Relaxed surfaces of Sc5SiSe5 (C2/m)

Miller indices refer to the conventional cell with roughly a = 12.2 Å, b = 5.5 Å, c = 7.7 Å, beta = 108.3°. A slab's termination, or an adsorbate's site, needn't be the most stable one. Unless it was free, the lattice is the bulk crystal's, which may come from another functional.

A (010) slab with H added as an adsorbate (1 H, 15 Sc, 15 Se and 3 Si atoms), relaxed in RPBE with the first 22 atoms held:
34
Lattice="7.7835 0 0 -3.873 11.7234 0 0 0 20.4082" pbc="T T F"
Se -1.937 5.862 5.727
Se 1.891 2.035 6.117
Se 5.898 2.038 6.124
Si 1.955 5.862 6.148
Se -1.987 9.685 6.124
Se 2.02 9.688 6.117
Sc 0.022 3.992 6.327
Sc 3.852 3.955 6.323
Sc 3.889 7.731 6.327
Sc 0.059 7.768 6.323
Sc 0 0 6.372
Si 0 0 8.954
Se 3.892 0 8.954
Sc 1.939 1.863 8.954
Sc 5.837 1.856 8.954
Se -0.022 3.92 8.954
Se 3.913 3.881 8.954
Sc 1.955 5.862 8.954
Se -0.002 7.842 8.954
Se 3.932 7.804 8.954
Sc -1.927 9.867 8.954
Sc 1.971 9.861 8.954
Sc 3.882 11.721 11.531
Sc 0.036 3.997 11.574
Sc 3.826 3.96 11.578
Sc -0.009 7.828 11.581
Sc 3.94 7.799 11.572
Si 1.951 5.982 11.744
Se 1.881 2.001 11.778
Se 5.888 2.085 11.776
Se -1.973 9.741 11.803
Se 2.014 9.708 11.801
Se 5.84 5.875 12.193
H 1.986 4.683 12.669

A (010) slab with H added as an adsorbate (1 H, 15 Sc, 15 Se and 3 Si atoms), relaxed in RPBE with the first 22 atoms held:
34
Lattice="7.7835 0 0 -3.873 11.7234 0 0 0 20.4082" pbc="T T F"
Se -1.937 5.862 5.727
Se 1.891 2.035 6.117
Se 5.898 2.038 6.124
Si 1.955 5.862 6.148
Se -1.987 9.685 6.124
Se 2.02 9.688 6.117
Sc 0.022 3.992 6.327
Sc 3.852 3.955 6.323
Sc 3.889 7.731 6.327
Sc 0.059 7.768 6.323
Sc 0 0 6.372
Si 0 0 8.954
Se 3.892 0 8.954
Sc 1.939 1.863 8.954
Sc 5.837 1.856 8.954
Se -0.022 3.92 8.954
Se 3.913 3.881 8.954
Sc 1.955 5.862 8.954
Se -0.002 7.842 8.954
Se 3.932 7.804 8.954
Sc -1.927 9.867 8.954
Sc 1.971 9.861 8.954
Sc 0 0 11.528
Sc -0.03 3.937 11.554
Sc 3.901 3.886 11.556
Sc 0.009 7.838 11.556
Sc 3.941 7.786 11.554
Se 1.881 2.039 11.813
Se 5.877 2.007 11.815
Si 1.955 5.862 11.774
Se -1.967 9.717 11.815
Se 2.029 9.684 11.813
Se -1.937 5.862 12.188
H 1.955 5.862 13.31

A (010) slab with OH added as an adsorbate (1 H, 1 O, 15 Sc, 15 Se and 3 Si atoms), relaxed in RPBE with the first 22 atoms held:
35
Lattice="7.7835 0 0 -3.873 11.7234 0 0 0 20.4082" pbc="T T F"
Se -1.937 5.862 5.727
Se 1.891 2.035 6.117
Se 5.898 2.038 6.124
Si 1.955 5.862 6.148
Se -1.987 9.685 6.124
Se 2.02 9.688 6.117
Sc 0.022 3.992 6.327
Sc 3.852 3.955 6.323
Sc 3.889 7.731 6.327
Sc 0.059 7.768 6.323
Sc 0 0 6.372
Si 0 0 8.954
Se 3.892 0 8.954
Sc 1.939 1.863 8.954
Sc 5.837 1.856 8.954
Se -0.022 3.92 8.954
Se 3.913 3.881 8.954
Sc 1.955 5.862 8.954
Se -0.002 7.842 8.954
Se 3.932 7.804 8.954
Sc -1.927 9.867 8.954
Sc 1.971 9.861 8.954
Sc 0.019 4.004 11.582
Sc 3.862 3.976 11.587
Sc 0.048 7.747 11.588
Sc 3.893 7.719 11.582
Se 1.915 2.085 11.739
Se 5.871 2.091 11.721
Si 1.956 5.859 11.749
Se -1.96 9.632 11.721
Se 1.996 9.637 11.738
Sc -3.873 11.722 11.983
Se -1.936 5.862 12.224
O 7.781 0.003 13.839
H 7.766 0.034 14.802

A (010) slab (15 Sc, 15 Se and 3 Si atoms), relaxed in RPBE with the first 22 atoms held:
33
Lattice="7.7835 0 0 -3.873 11.7234 0 0 0 20.4082" pbc="T T F"
Se -1.937 5.862 5.727
Se 1.891 2.035 6.117
Se 5.898 2.038 6.124
Si 1.955 5.862 6.148
Se -1.987 9.685 6.124
Se 2.02 9.688 6.117
Sc 0.022 3.992 6.327
Sc 3.852 3.955 6.323
Sc 3.889 7.731 6.327
Sc 0.059 7.768 6.323
Sc 0 0 6.372
Si 0 0 8.954
Se 3.892 0 8.954
Sc 1.939 1.863 8.954
Sc 5.837 1.856 8.954
Se -0.022 3.92 8.954
Se 3.913 3.881 8.954
Sc 1.955 5.862 8.954
Se -0.002 7.842 8.954
Se 3.932 7.804 8.954
Sc -1.927 9.867 8.954
Sc 1.971 9.861 8.954
Sc 0 0 11.536
Sc 0.021 3.992 11.581
Sc 3.851 3.955 11.586
Sc 3.889 7.732 11.582
Sc 0.059 7.769 11.586
Se 1.891 2.035 11.79
Se 5.898 2.038 11.785
Si 1.955 5.863 11.762
Se -1.987 9.687 11.785
Se 2.019 9.69 11.791
Se -1.937 5.862 12.182

A (010) slab with C added as an adsorbate (1 C, 15 Sc, 15 Se and 3 Si atoms), relaxed in RPBE with the first 22 atoms held:
34
Lattice="7.7835 0 0 -3.873 11.7234 0 0 0 20.4082" pbc="T T F"
Se -1.937 5.862 5.727
Se 1.891 2.035 6.117
Se 5.898 2.038 6.124
Si 1.955 5.862 6.148
Se -1.987 9.685 6.124
Se 2.02 9.688 6.117
Sc 0.022 3.992 6.327
Sc 3.852 3.955 6.323
Sc 3.889 7.731 6.327
Sc 0.059 7.768 6.323
Sc 0 0 6.372
Si 0 0 8.954
Se 3.892 0 8.954
Sc 1.939 1.863 8.954
Sc 5.837 1.856 8.954
Se -0.022 3.92 8.954
Se 3.913 3.881 8.954
Sc 1.955 5.862 8.954
Se -0.002 7.842 8.954
Se 3.932 7.804 8.954
Sc -1.927 9.867 8.954
Sc 1.971 9.861 8.954
C 1.476 0.019 9.998
Sc 0.03 4.008 11.628
Sc 3.914 3.952 11.627
Sc 3.931 7.698 11.619
Sc 0.111 7.767 11.623
Se 5.96 2.033 11.712
Si 1.994 5.869 11.703
Sc -3.521 11.704 11.69
Se 2.09 9.667 11.752
Se -1.919 9.476 12.144
Se 1.946 2.25 12.202
Se -1.902 5.814 12.241

A (010) slab with C added as an adsorbate (1 C, 15 Sc, 15 Se and 3 Si atoms), relaxed in RPBE with the first 22 atoms held:
34
Lattice="7.7835 0 0 -3.873 11.7234 0 0 0 20.4082" pbc="T T F"
Se -1.937 5.862 5.727
Se 1.891 2.035 6.117
Se 5.898 2.038 6.124
Si 1.955 5.862 6.148
Se -1.987 9.685 6.124
Se 2.02 9.688 6.117
Sc 0.022 3.992 6.327
Sc 3.852 3.955 6.323
Sc 3.889 7.731 6.327
Sc 0.059 7.768 6.323
Sc 0 0 6.372
Si 0 0 8.954
Se 3.892 0 8.954
Sc 1.939 1.863 8.954
Sc 5.837 1.856 8.954
Se -0.022 3.92 8.954
Se 3.913 3.881 8.954
Sc 1.955 5.862 8.954
Se -0.002 7.842 8.954
Se 3.932 7.804 8.954
Sc -1.927 9.867 8.954
Sc 1.971 9.861 8.954
Sc 7.718 0.039 11.55
Se 1.919 1.779 11.608
Sc 3.988 7.815 11.577
Sc -0.067 7.853 11.573
Se 5.901 2.029 11.812
Sc 0.145 3.936 11.757
Sc 3.807 3.977 11.771
Si 1.94 6.067 11.767
Se 2.016 9.688 11.756
Se -1.974 9.767 11.782
Se -1.92 5.929 12.235
C 1.989 4.495 12.669

A (010) slab with C added as an adsorbate (1 C, 15 Sc, 15 Se and 3 Si atoms), relaxed in RPBE with the first 22 atoms held:
34
Lattice="7.7835 0 0 -3.873 11.7234 0 0 0 20.4082" pbc="T T F"
Se -1.937 5.862 5.727
Se 1.891 2.035 6.117
Se 5.898 2.038 6.124
Si 1.955 5.862 6.148
Se -1.987 9.685 6.124
Se 2.02 9.688 6.117
Sc 0.022 3.992 6.327
Sc 3.852 3.955 6.323
Sc 3.889 7.731 6.327
Sc 0.059 7.768 6.323
Sc 0 0 6.372
Si 0 0 8.954
Se 3.892 0 8.954
Sc 1.939 1.863 8.954
Sc 5.837 1.856 8.954
Se -0.022 3.92 8.954
Se 3.913 3.881 8.954
Sc 1.955 5.862 8.954
Se -0.002 7.842 8.954
Se 3.932 7.804 8.954
Sc -1.927 9.867 8.954
Sc 1.971 9.861 8.954
C 1.961 5.861 11.13
Sc 7.779 0.004 11.571
Sc 0.196 4.144 11.596
Sc 3.632 4.206 11.612
Sc 0.289 7.509 11.613
Sc 3.717 7.572 11.595
Se 1.935 2.047 11.732
Se 6.007 2.106 11.7
Se -2.106 9.627 11.702
Se 1.978 9.674 11.733
Se -1.933 5.862 12.081
Si 1.96 5.86 13.037

A (110) slab (30 Sc, 30 Se and 6 Si atoms), relaxed in r2SCAN+rVV10:
66
Lattice="7.6533 0 0 -3.8111 12.7411 0 0 0 29.6175" pbc="T T F"
Sc 3.852 12.394 7.844
Se -1.881 10.82 8.207
Se 1.917 10.831 8.202
Se 0.014 4.404 8.257
Se 3.83 4.451 8.276
Sc 1.944 2.947 9.251
Sc 5.725 2.953 9.254
Sc 0.044 9.208 9.284
Sc 3.826 9.197 9.298
Se 3.828 1.065 9.708
Se -1.897 7.445 9.675
Si 1.928 7.502 9.835
Si 0.009 1.14 9.879
Sc 0.03 5.807 10.555
Sc 3.815 5.812 10.589
Sc -1.891 12.196 10.7
Sc 1.928 12.212 10.678
Se 1.92 4.068 11.587
Se 5.751 4.082 11.578
Se 0.009 10.437 11.556
Se 3.841 10.427 11.584
Sc 0.006 2.289 12.402
Sc 1.92 8.635 12.375
Se -0.001 6.888 13.142
Se 1.923 0.538 13.16
Se 5.731 0.543 13.158
Se 3.842 6.884 13.154
Sc 0.017 11.53 14.044
Sc 1.912 5.139 14.061
Sc 5.754 5.153 14.054
Sc 3.832 11.51 14.059
Si 0.003 3.466 14.827
Se 3.827 3.458 14.815
Se -1.906 9.832 14.803
Si 1.918 9.824 14.79
Sc 1.905 1.76 15.573
Sc 5.743 1.78 15.558
Sc 3.821 8.137 15.563
Sc 0.009 8.151 15.556
Se 0.002 0.006 16.46
Se 3.81 0.011 16.457
Se 1.922 6.402 16.476
Se 5.732 6.406 16.463
Sc 0.001 4.655 17.243
Sc 1.915 11.001 17.216
Se 5.733 2.863 18.033
Se 0.001 9.222 18.031
Se 3.823 9.208 18.039
Se 1.912 2.853 18.062
Sc -0.007 1.078 18.94
Sc 3.812 1.094 18.918
Sc -1.894 7.478 19.029
Sc 1.892 7.483 19.063
Si 1.912 12.15 19.738
Si -0.007 5.788 19.783
Se 3.818 5.845 19.943
Se -1.907 12.225 19.91
Sc 1.877 4.082 20.334
Sc 5.749 4.093 20.32
Sc -0.023 10.343 20.367
Sc 3.85 10.337 20.364
Se -1.909 8.839 21.341
Se 0.004 2.459 21.415
Se 3.802 2.47 21.411
Se 1.907 8.886 21.36
Sc 5.722 0.896 21.774

A (110) slab (15 Sc, 15 Se and 3 Si atoms), relaxed in r2SCAN+rVV10 with the first 11 atoms held:
33
Lattice="6.6539 0 0 -2.2097 7.3274 0 0 0 28.7887" pbc="T T F"
Sc 2.236 6.661 12.356
Se 5.586 1.674 13.187
Se 4.476 5.338 13.185
Sc 1.197 0.35 14.027
Sc 0.07 4.022 14.018
Se 2.237 2.665 14.809
Si 1.132 6.329 14.809
Sc 4.404 1.308 15.6
Sc 3.276 4.979 15.591
Se 5.541 3.655 16.431
Se 4.441 7.319 16.433
Sc 0.316 0.089 7.845
Se 1.262 2.402 8.173
Se 0.178 6.026 8.153
Sc 3.349 1.011 9.278
Sc 2.244 4.673 9.271
Se 4.506 3.355 9.669
Si 3.326 6.996 9.892
Sc -0.047 1.978 10.677
Sc -1.162 5.659 10.671
Se 1.087 4.311 11.542
Se 2.209 0.676 11.569
Sc 0.002 5.991 17.289
Se 3.424 1.012 18.056
Se 2.291 4.69 18.051
Sc 4.527 3.372 19.081
Sc 3.43 7.001 19.115
Si -1.045 5.676 19.741
Se -0.014 1.993 19.909
Sc 2.307 0.687 20.415
Sc 1.193 4.352 20.418
Se 3.22 2.971 21.325
Se 2.087 6.611 21.365

A (021) slab (50 Sc, 50 Se and 10 Si atoms), relaxed in r2SCAN+rVV10:
110
Lattice="11.5002 0 0 -5.0421 16.3812 0 0 0 27.5966" pbc="T T F"
Se 9.597 0.719 6.861
Se 4.757 5.815 7.8
Se 2.155 13.997 7.843
Sc 0.142 1.55 8.012
Sc -2.16 9.839 8.137
Se 2.649 2.484 8.201
Se 0.198 10.7 8.21
Sc 4.571 14.992 8.331
Sc 7.139 6.418 8.564
Si -1.875 7.4 8.587
Si -4.307 15.592 8.774
Sc 5.121 3.403 8.891
Sc 2.691 11.671 8.896
Se 5.268 12.416 9.062
Se 7.788 4.028 9.164
Sc 3.152 0.065 9.322
Sc 0.634 8.235 9.302
Se 5.712 0.855 9.524
Se 3.181 9.042 9.482
Sc -1.28 5.065 9.74
Se 1.303 5.735 9.725
Sc -3.812 13.3 9.757
Se -1.196 13.916 9.755
Sc 3.855 6.526 10.266
Se -3.119 10.697 10.337
Sc 1.347 14.733 10.264
Se -0.593 2.513 10.357
Sc 1.998 3.355 10.772
Se 6.415 7.368 10.842
Sc -0.508 11.564 10.815
Se 3.902 15.574 10.84
Si 4.486 4.107 11.29
Sc 8.977 8.163 11.27
Si 1.983 12.301 11.294
Sc -5.032 16.377 11.302
Se 2.576 0.828 11.74
Sc 7.015 4.784 11.74
Se 0.051 9.008 11.711
Sc 4.507 13.006 11.685
Sc 5.166 1.646 12.103
Sc 2.658 9.828 12.081
Se 9.609 5.675 12.159
Se 7.079 13.863 12.183
Se 5.179 10.571 12.5
Se 7.693 2.379 12.552
Sc 10.232 3.132 12.949
Se 3.247 7.305 12.891
Sc 7.72 11.305 12.941
Se 0.725 15.502 12.918
Se 1.289 3.988 13.34
Sc 5.828 8.136 13.356
Se -1.238 12.18 13.356
Sc 3.305 16.331 13.352
Si 10.86 0.708 13.816
Sc 3.851 4.796 13.798
Si 8.342 8.884 13.781
Sc 1.33 12.986 13.798
Sc 1.874 1.456 14.241
Sc -0.646 9.642 14.244
Se 3.897 13.793 14.241
Se 6.412 5.604 14.256
Sc 8.97 6.46 14.648
Se 4.454 2.286 14.706
Se 1.934 10.471 14.679
Sc 6.44 14.667 14.656
Se 0.009 7.212 15.045
Se -2.52 15.401 15.096
Se 9.593 3.916 15.437
Se 7.08 12.109 15.414
Sc 2.535 7.946 15.494
Sc 0.001 16.145 15.516
Se 7.65 0.583 15.885
Sc 0.686 4.808 15.857
Se 5.125 8.763 15.857
Sc -1.847 12.966 15.912
Sc 10.225 1.428 16.326
Si 3.216 5.484 16.307
Sc 7.691 9.595 16.295
Si 0.676 13.672 16.303
Se 1.286 2.223 16.755
Sc 5.703 6.237 16.824
Se -1.243 10.399 16.757
Sc 3.167 14.408 16.782
Se 8.294 7.078 17.24
Sc 3.847 3.065 17.331
Sc 1.313 11.24 17.333
Se 5.779 15.276 17.26
Se 3.855 12.056 17.842
Sc 6.471 12.673 17.84
Se 6.398 3.856 17.872
Sc 8.982 4.526 17.857
Se 4.521 0.549 18.114
Se 1.989 8.736 18.073
Sc 7.067 1.356 18.295
Sc 4.55 9.526 18.275
Se -0.086 5.564 18.433
Se -2.608 13.556 18.534
Sc 2.581 6.189 18.705
Sc -0.032 14.301 18.701
Si 6.966 10.381 18.823
Si 9.576 2.191 19.01
Sc 0.562 3.173 19.032
Sc -1.912 10.98 19.265
Se 5.052 7.107 19.396
Se 2.462 15.273 19.386
Sc 4.82 16.133 19.46
Sc 7.559 8.042 19.584
Se 2.944 3.776 19.796
Se 0.504 11.975 19.754
Se -1.896 8.873 20.736
